Relaxed structures from a DFT study of Ge on Al's site at the top of the slip by [001] on (110) in RuAl (Pm-3m)

They can include metastable forms and reference structures, such as a clean host or a free molecule. Learned potentials proposed many of the starting structures, and made any amorphous part.

A guest at one site (Al59GeRu60, net moment 4.8 μB), relaxed in r2SCAN with the slip held:
120
Lattice="0 8.4377 0 -8.9495 0 0 -1.4916 0 21.4073" pbc="T T T"
Al -7.459 0 1.017
Al -4.476 0 1.018
Al -1.491 0 1.018
Ru -8.949 2.11 1.041
Ru -5.966 2.11 1.041
Ru -2.983 2.109 1.041
Al -7.458 4.219 1.017
Al -4.475 4.219 1.017
Al -1.492 4.219 1.017
Ru -8.949 6.328 1.041
Ru -5.966 6.328 1.041
Ru -2.983 6.328 1.041
Ru -8.947 0 3.122
Ru -5.968 0 3.122
Ru -2.983 0 3.12
Ru -8.95 4.219 3.121
Ru -5.966 4.219 3.121
Ru -2.983 4.219 3.12
Al -7.458 2.11 3.16
Al -4.474 2.11 3.158
Al -1.492 2.109 3.158
Al -7.458 6.328 3.16
Al -4.474 6.328 3.158
Al -1.492 6.329 3.158
Al -7.458 0 5.235
Al -4.477 0 5.224
Al -1.489 0 5.224
Al -7.458 4.219 5.224
Al -4.476 4.219 5.225
Al -1.49 4.219 5.225
Ru -8.953 2.106 5.267
Ru -5.963 2.106 5.266
Ru -2.983 2.11 5.268
Ru -8.953 6.332 5.267
Ru -5.963 6.332 5.266
Ru -2.983 6.328 5.268
Ru -2.982 0 7.326
Ru -8.95 4.219 7.34
Ru -5.964 4.219 7.341
Ru -2.983 4.219 7.337
Ru -8.94 0 7.367
Ru -5.974 0 7.367
Al -7.458 2.13 7.36
Al -4.476 2.109 7.387
Al -1.492 2.109 7.388
Al -7.458 6.308 7.36
Al -4.476 6.329 7.387
Al -1.492 6.329 7.388
Ge -7.458 0 9.312
Al -4.435 0 9.311
Al -1.53 0 9.31
Al -7.458 4.219 9.31
Al -4.48 4.219 9.304
Al -1.486 4.219 9.303
Ru -8.942 2.091 9.612
Ru -5.975 2.091 9.611
Ru -2.984 2.12 9.614
Ru -8.942 6.346 9.612
Ru -5.975 6.347 9.611
Ru -2.984 6.317 9.614
Ru -7.457 0 11.719
Ru -4.474 4.219 11.747
Ru -1.491 4.219 11.746
Ru -4.461 0 11.754
Ru -1.505 0 11.753
Ru -7.458 4.219 11.753
Al -8.956 2.11 12.059
Al -5.96 2.111 12.058
Al -2.983 2.114 12.059
Al -8.956 6.327 12.059
Al -5.96 6.327 12.058
Al -2.983 6.324 12.059
Al -8.95 0 13.968
Al -5.965 0 13.968
Al -2.982 0 13.981
Ru -7.459 2.105 14.02
Ru -4.475 2.11 14.026
Ru -1.492 2.109 14.026
Al -8.948 4.219 13.976
Al -5.967 4.219 13.977
Al -2.982 4.219 13.976
Ru -7.459 6.333 14.02
Ru -4.475 6.328 14.026
Ru -1.492 6.328 14.026
Ru -7.458 0 16.092
Ru -4.477 0 16.094
Ru -1.489 0 16.094
Al -8.948 2.11 16.135
Al -5.968 2.11 16.135
Al -2.983 2.109 16.138
Ru -7.458 4.219 16.093
Ru -4.474 4.219 16.094
Ru -1.492 4.219 16.094
Al -8.948 6.328 16.135
Al -5.968 6.328 16.135
Al -2.983 6.329 16.138
Al -8.948 0 18.202
Al -5.967 0 18.202
Al -2.983 0 18.201
Ru -7.458 2.11 18.241
Ru -4.475 2.109 18.241
Ru -1.491 2.109 18.241
Al -8.95 4.219 18.202
Al -5.966 4.219 18.202
Al -2.983 4.219 18.202
Ru -7.458 6.328 18.241
Ru -4.475 6.328 18.241
Ru -1.491 6.329 18.241
Ru -7.458 0 20.32
Ru -4.475 0 20.321
Ru -1.492 0 20.32
Al -8.949 2.109 20.344
Al -5.966 2.11 20.345
Al -2.983 2.109 20.344
Ru -7.458 4.219 20.32
Ru -4.475 4.219 20.32
Ru -1.492 4.219 20.32
Al -8.949 6.328 20.344
Al -5.966 6.328 20.345
Al -2.983 6.328 20.344

A guest at one site (Al59GeRu60, net moment 4.8 μB), relaxed in r2SCAN with the slip held:
120
Lattice="0 8.4377 0 -8.9495 0 0 -1.4916 0 21.4073" pbc="T T T"
Al -4.475 0 1.016
Al -1.493 0 1.016
Ru -8.948 2.109 1.042
Ru -5.967 2.109 1.042
Ru -2.983 2.109 1.045
Al -7.458 4.22 1.017
Al -4.475 4.219 1.016
Al -1.493 4.219 1.016
Ru -8.95 6.328 1.042
Ru -5.965 6.328 1.042
Ru -2.983 6.328 1.041
Al -7.458 8.437 1.017
Ru -8.953 0.001 3.118
Ru -5.963 0.001 3.119
Ru -2.983 0.001 3.122
Ru -8.953 4.218 3.118
Ru -5.963 4.218 3.119
Ru -2.983 4.217 3.122
Al -7.458 2.109 3.165
Al -4.482 2.109 3.165
Al -1.485 2.109 3.165
Al -7.458 6.328 3.162
Al -4.474 6.328 3.16
Al -1.492 6.328 3.16
Al -4.478 0.005 5.227
Al -1.488 0.005 5.227
Al -4.478 4.214 5.227
Al -1.488 4.214 5.227
Al -7.458 4.251 5.198
Al -7.458 8.405 5.198
Ru -8.929 2.109 5.294
Ru -5.987 2.109 5.295
Ru -2.983 2.109 5.258
Ru -8.958 6.328 5.276
Ru -5.958 6.328 5.276
Ru -2.983 6.328 5.269
Ru -8.934 0.026 7.343
Ru -5.981 0.027 7.342
Ru -8.934 4.193 7.343
Ru -5.981 4.192 7.342
Ru -2.982 4.23 7.335
Ru -2.982 8.427 7.335
Ge -7.46 2.109 7.399
Al -4.433 2.109 7.385
Al -1.534 2.109 7.385
Al -7.458 6.328 7.387
Al -4.484 6.328 7.388
Al -1.484 6.328 7.388
Al -4.471 0.001 9.302
Al -1.495 0 9.302
Al -7.457 4.247 9.33
Al -4.471 4.218 9.302
Al -1.495 4.219 9.302
Al -7.457 8.409 9.33
Ru -8.949 2.109 9.589
Ru -5.968 2.109 9.591
Ru -2.983 2.109 9.617
Ru -8.96 6.328 9.611
Ru -5.955 6.328 9.611
Ru -2.985 6.328 9.611
Ru -4.475 0 11.745
Ru -1.49 0.001 11.745
Ru -4.475 4.219 11.745
Ru -1.49 4.218 11.745
Ru -7.458 4.222 11.761
Ru -7.458 8.434 11.761
Al -8.95 2.109 12.045
Al -5.967 2.109 12.046
Al -2.984 2.109 12.059
Al -8.953 6.328 12.057
Al -5.964 6.328 12.057
Al -2.983 6.328 12.055
Al -8.95 0.001 13.976
Al -5.964 0 13.976
Al -2.983 0.001 13.973
Ru -7.459 2.109 14.019
Ru -4.477 2.109 14.021
Ru -1.491 2.109 14.021
Al -8.95 4.218 13.976
Al -5.964 4.218 13.976
Al -2.983 4.218 13.973
Ru -7.459 6.328 14.025
Ru -4.474 6.328 14.024
Ru -1.493 6.328 14.024
Ru -7.458 0 16.093
Ru -4.474 0 16.093
Ru -1.492 0 16.093
Al -8.948 2.109 16.133
Al -5.967 2.109 16.134
Al -2.984 2.109 16.133
Ru -7.458 4.219 16.093
Ru -4.474 4.219 16.093
Ru -1.492 4.219 16.093
Al -8.949 6.328 16.136
Al -5.966 6.328 16.136
Al -2.984 6.328 16.137
Al -8.949 0 18.201
Al -5.966 0 18.201
Al -2.983 0 18.202
Ru -7.458 2.109 18.24
Ru -4.475 2.109 18.241
Ru -1.492 2.109 18.24
Al -8.949 4.219 18.201
Al -5.966 4.219 18.201
Al -2.983 4.219 18.202
Ru -7.458 6.328 18.241
Ru -4.475 6.328 18.241
Ru -1.491 6.328 18.241
Ru -7.458 0 20.319
Ru -4.475 0 20.32
Ru -1.492 0 20.319
Al -8.949 2.109 20.344
Al -5.966 2.109 20.346
Al -2.983 2.109 20.346
Ru -7.458 4.219 20.319
Ru -4.475 4.218 20.32
Ru -1.492 4.219 20.319
Al -8.949 6.328 20.346
Al -5.966 6.328 20.345
Al -2.983 6.328 20.344

A guest at one site (Al59GeRu60, net moment 4.8 μB), relaxed in r2SCAN with the slip held:
120
Lattice="0 8.4377 0 -8.9495 0 0 -1.4916 0 21.4073" pbc="T T T"
Al -7.458 0 1.023
Al -4.481 0 1.02
Al -1.486 0 1.02
Ru -8.953 2.108 1.037
Ru -5.962 2.108 1.037
Ru -2.983 2.109 1.043
Al -7.458 4.219 1.02
Al -4.476 4.219 1.017
Al -1.491 4.219 1.017
Ru -8.953 6.33 1.037
Ru -5.962 6.33 1.037
Ru -2.983 6.329 1.043
Ru -8.933 0 3.146
Ru -5.983 0 3.146
Ru -2.983 0 3.109
Al -7.458 2.139 3.127
Ru -8.957 4.219 3.127
Ru -5.958 4.219 3.127
Ru -2.983 4.219 3.122
Al -7.458 6.299 3.127
Al -4.479 2.105 3.163
Al -1.488 2.106 3.163
Al -4.479 6.332 3.163
Al -1.488 6.332 3.163
Ge -7.458 0 5.224
Al -4.432 0 5.225
Al -1.533 0 5.225
Al -7.458 4.219 5.228
Al -4.485 4.219 5.227
Al -1.481 4.219 5.227
Ru -8.93 2.085 5.269
Ru -5.986 2.085 5.269
Ru -2.983 2.121 5.267
Ru -2.983 6.316 5.267
Ru -8.93 6.353 5.269
Ru -5.986 6.353 5.269
Ru -8.935 0 7.321
Ru -5.979 0 7.321
Ru -2.983 0 7.345
Ru -8.953 4.219 7.337
Ru -5.962 4.219 7.337
Ru -2.982 4.219 7.335
Al -7.459 2.134 7.421
Al -4.476 2.108 7.382
Al -1.491 2.107 7.382
Al -7.459 6.303 7.421
Al -4.476 6.33 7.382
Al -1.491 6.33 7.382
Al -7.457 0 9.304
Al -4.479 0 9.303
Al -1.487 0 9.303
Al -7.458 4.219 9.31
Al -4.469 4.219 9.305
Al -1.496 4.219 9.305
Ru -8.957 2.108 9.613
Ru -5.96 2.109 9.613
Ru -2.983 2.106 9.612
Ru -8.957 6.329 9.613
Ru -5.96 6.328 9.613
Ru -2.983 6.331 9.612
Ru -7.459 0 11.746
Ru -4.473 0 11.746
Ru -1.492 0 11.747
Ru -4.477 4.219 11.747
Ru -1.489 4.219 11.747
Ru -7.456 4.219 11.751
Al -8.95 2.109 12.057
Al -5.967 2.108 12.057
Al -2.984 2.11 12.055
Al -8.95 6.328 12.057
Al -5.967 6.33 12.057
Al -2.984 6.327 12.055
Al -8.949 0 13.974
Al -5.965 0 13.974
Al -2.983 0 13.974
Ru -7.459 2.109 14.024
Ru -4.475 2.109 14.024
Ru -1.493 2.109 14.024
Al -8.949 4.219 13.975
Al -5.965 4.219 13.975
Al -2.982 4.219 13.973
Ru -7.459 6.328 14.024
Ru -4.475 6.328 14.024
Ru -1.493 6.328 14.024
Ru -7.458 0 16.093
Ru -4.475 0 16.094
Ru -1.492 0 16.093
Al -8.95 2.11 16.135
Al -5.966 2.109 16.135
Al -2.983 2.109 16.136
Ru -7.457 4.219 16.094
Ru -4.474 4.219 16.093
Ru -1.492 4.219 16.093
Al -8.95 6.328 16.135
Al -5.966 6.328 16.135
Al -2.983 6.328 16.136
Al -8.949 0 18.201
Al -5.966 0 18.204
Al -2.983 0 18.204
Ru -7.458 2.11 18.24
Ru -4.475 2.109 18.24
Ru -1.492 2.11 18.24
Al -8.949 4.219 18.202
Al -5.966 4.219 18.202
Al -2.983 4.219 18.202
Ru -7.458 6.328 18.24
Ru -4.475 6.329 18.24
Ru -1.492 6.328 18.24
Ru -7.46 0 20.321
Ru -4.475 0 20.323
Ru -1.49 0 20.321
Al -8.949 2.11 20.344
Al -5.965 2.109 20.343
Al -2.984 2.109 20.343
Ru -7.458 4.219 20.32
Ru -4.475 4.219 20.32
Ru -1.492 4.219 20.32
Al -8.949 6.327 20.344
Al -5.965 6.329 20.343
Al -2.984 6.329 20.343

A guest at one site (Al59GeRu60, net moment 4.8 μB), relaxed in r2SCAN with the slip held:
120
Lattice="0 8.4377 0 -8.9495 0 0 -1.4916 0 21.4073" pbc="T T T"
Al -4.478 0.005 1.021
Al -1.489 0.004 1.021
Ru -2.983 2.109 1.03
Al -7.459 4.249 0.988
Al -4.478 4.214 1.021
Al -1.489 4.215 1.021
Ru -8.957 6.328 1.044
Ru -5.958 6.328 1.045
Ru -2.983 6.328 1.042
Al -7.459 8.407 0.988
Ru -8.931 2.109 1.062
Ru -5.984 2.109 1.063
Ru -8.931 0.024 3.122
Ru -5.985 0.024 3.122
Ru -8.931 4.195 3.122
Ru -5.985 4.195 3.122
Ru -2.983 4.232 3.121
Ru -2.983 8.425 3.121
Ge -7.458 2.109 3.161
Al -4.432 2.109 3.158
Al -1.535 2.109 3.158
Al -7.458 6.328 3.158
Al -4.485 6.328 3.159
Al -1.481 6.328 3.159
Al -4.478 0.004 5.223
Al -1.488 0.004 5.223
Ru -8.932 2.109 5.243
Ru -5.984 2.109 5.243
Al -4.478 4.215 5.223
Al -1.488 4.215 5.223
Ru -2.983 2.109 5.279
Al -7.458 4.25 5.257
Ru -8.958 6.328 5.264
Ru -5.959 6.328 5.264
Ru -2.984 6.328 5.268
Al -7.458 8.407 5.257
Ru -8.951 0.002 7.341
Ru -5.963 0.002 7.341
Ru -2.983 0.001 7.336
Ru -8.951 4.216 7.341
Ru -5.963 4.216 7.341
Ru -2.983 4.218 7.336
Al -7.459 2.109 7.382
Al -4.48 2.109 7.385
Al -1.487 2.109 7.385
Al -7.458 6.328 7.384
Al -4.476 6.328 7.388
Al -1.492 6.328 7.388
Al -7.458 -0.001 9.306
Al -4.472 0 9.306
Al -1.494 0 9.306
Al -7.458 4.22 9.306
Al -4.472 4.218 9.306
Al -1.494 4.218 9.306
Ru -8.949 2.109 9.613
Ru -5.967 2.109 9.612
Ru -2.983 2.109 9.614
Ru -8.952 6.328 9.613
Ru -5.966 6.328 9.613
Ru -2.984 6.328 9.615
Ru -7.457 0 11.748
Ru -4.474 0 11.749
Ru -1.492 0 11.748
Ru -7.457 4.219 11.748
Ru -4.474 4.219 11.749
Ru -1.492 4.219 11.748
Al -8.95 2.109 12.057
Al -5.966 2.109 12.056
Al -2.984 2.109 12.057
Al -8.95 6.328 12.056
Al -5.967 6.328 12.056
Al -2.983 6.328 12.058
Al -8.949 0 13.973
Al -5.966 0 13.974
Al -2.983 0 13.974
Ru -7.458 2.109 14.025
Ru -4.476 2.109 14.025
Ru -1.492 2.109 14.025
Al -8.949 4.219 13.973
Al -5.966 4.219 13.974
Al -2.983 4.219 13.974
Ru -7.459 6.328 14.024
Ru -4.475 6.328 14.025
Ru -1.492 6.328 14.025
Ru -7.458 0 16.093
Ru -4.475 0 16.093
Ru -1.491 0 16.093
Al -8.95 2.109 16.136
Al -5.966 2.109 16.137
Al -2.984 2.109 16.137
Ru -7.458 4.219 16.093
Ru -4.475 4.218 16.093
Ru -1.491 4.219 16.093
Al -8.949 6.328 16.136
Al -5.966 6.328 16.135
Al -2.983 6.328 16.135
Al -5.965 0 18.201
Al -2.984 0 18.2
Ru -7.459 2.109 18.241
Ru -4.475 2.109 18.244
Ru -1.491 2.109 18.241
Al -8.949 4.22 18.202
Al -5.965 4.219 18.201
Al -2.984 4.218 18.2
Ru -7.457 6.328 18.241
Ru -4.475 6.328 18.24
Ru -1.493 6.328 18.241
Al -8.949 8.437 18.202
Ru -7.454 0.001 20.317
Ru -4.475 0.001 20.322
Ru -1.496 0.002 20.317
Al -8.949 2.109 20.348
Al -5.971 2.109 20.348
Al -2.978 2.109 20.348
Ru -7.454 4.217 20.317
Ru -4.475 4.218 20.322
Ru -1.496 4.217 20.317
Al -8.949 6.328 20.345
Al -5.966 6.328 20.344
Al -2.983 6.328 20.344

A guest at one site (Al59GeRu60, net moment 4.8 μB), relaxed in r2SCAN with the slip held:
120
Lattice="0 8.4377 0 -8.9495 0 0 -1.4916 0 21.4073" pbc="T T T"
Ge -7.459 0 1.016
Al -4.433 0 1.019
Al -1.534 0 1.019
Ru -8.931 2.087 1.04
Ru -5.984 2.087 1.04
Ru -2.983 2.122 1.041
Al -7.458 4.219 1.019
Al -4.484 4.219 1.017
Al -1.483 4.219 1.017
Ru -2.983 6.316 1.041
Ru -8.931 6.351 1.04
Ru -5.984 6.351 1.04
Ru -8.931 0 3.098
Ru -5.985 0 3.098
Ru -2.983 0 3.133
Ru -8.958 4.219 3.118
Ru -5.958 4.219 3.118
Ru -2.983 4.219 3.121
Al -7.458 2.14 3.189
Al -4.478 2.105 3.156
Al -1.488 2.105 3.156
Al -7.458 6.298 3.189
Al -4.478 6.333 3.156
Al -1.488 6.333 3.156
Al -7.458 0 5.223
Al -4.48 0 5.223
Al -1.486 0 5.223
Al -7.458 4.219 5.226
Al -4.475 4.219 5.227
Al -1.491 4.219 5.227
Ru -8.954 2.108 5.272
Ru -5.962 2.108 5.271
Ru -2.983 2.109 5.267
Ru -8.954 6.33 5.272
Ru -5.962 6.33 5.271
Ru -2.983 6.329 5.267
Ru -8.948 0 7.337
Ru -5.966 0 7.337
Ru -2.982 0 7.335
Ru -8.949 4.219 7.337
Ru -5.966 4.219 7.338
Ru -2.983 4.219 7.338
Al -7.459 2.11 7.387
Al -4.474 2.11 7.389
Al -1.493 2.11 7.389
Al -7.459 6.328 7.387
Al -4.474 6.328 7.389
Al -1.493 6.328 7.389
Al -7.457 0 9.305
Al -4.475 0 9.304
Al -1.491 0 9.304
Al -7.458 4.219 9.305
Al -4.475 4.219 9.305
Al -1.491 4.219 9.305
Ru -8.949 2.109 9.614
Ru -5.967 2.11 9.614
Ru -2.984 2.109 9.614
Ru -8.949 6.328 9.614
Ru -5.967 6.328 9.614
Ru -2.984 6.329 9.614
Ru -7.458 0 11.748
Ru -4.474 0 11.748
Ru -1.492 0 11.748
Ru -7.458 4.219 11.748
Ru -4.474 4.219 11.748
Ru -1.491 4.219 11.748
Al -8.95 2.109 12.057
Al -5.967 2.109 12.056
Al -2.983 2.109 12.057
Al -8.95 6.328 12.057
Al -5.967 6.328 12.056
Al -2.983 6.328 12.057
Al -8.949 0 13.974
Al -5.965 0 13.975
Al -2.983 0 13.976
Ru -7.459 2.109 14.024
Ru -4.475 2.109 14.024
Ru -1.492 2.11 14.024
Al -8.949 4.219 13.974
Al -5.966 4.219 13.974
Al -2.983 4.219 13.974
Ru -7.459 6.328 14.024
Ru -4.475 6.329 14.024
Ru -1.492 6.328 14.024
Ru -7.459 0 16.094
Ru -4.475 0 16.096
Ru -1.49 0 16.094
Al -8.95 2.111 16.136
Al -5.965 2.109 16.134
Al -2.985 2.109 16.134
Ru -7.458 4.219 16.093
Ru -4.474 4.219 16.093
Ru -1.492 4.219 16.093
Al -8.95 6.327 16.136
Al -5.965 6.328 16.134
Al -2.985 6.329 16.134
Al -8.949 0 18.208
Al -5.971 0 18.206
Al -2.979 0 18.206
Ru -7.454 2.107 18.236
Ru -4.475 2.109 18.242
Ru -1.496 2.107 18.236
Al -8.949 4.219 18.204
Al -5.967 4.219 18.201
Al -2.982 4.219 18.202
Ru -7.454 6.331 18.236
Ru -4.475 6.328 18.242
Ru -1.496 6.331 18.236
Ru -7.475 0 20.346
Ru -4.475 0 20.311
Ru -1.475 0 20.345
Al -8.949 2.139 20.313
Al -5.969 2.106 20.347
Al -2.98 2.106 20.347
Ru -7.451 4.219 20.325
Ru -4.475 4.219 20.32
Ru -1.499 4.219 20.325
Al -8.949 6.299 20.313
Al -5.969 6.332 20.347
Al -2.98 6.332 20.347
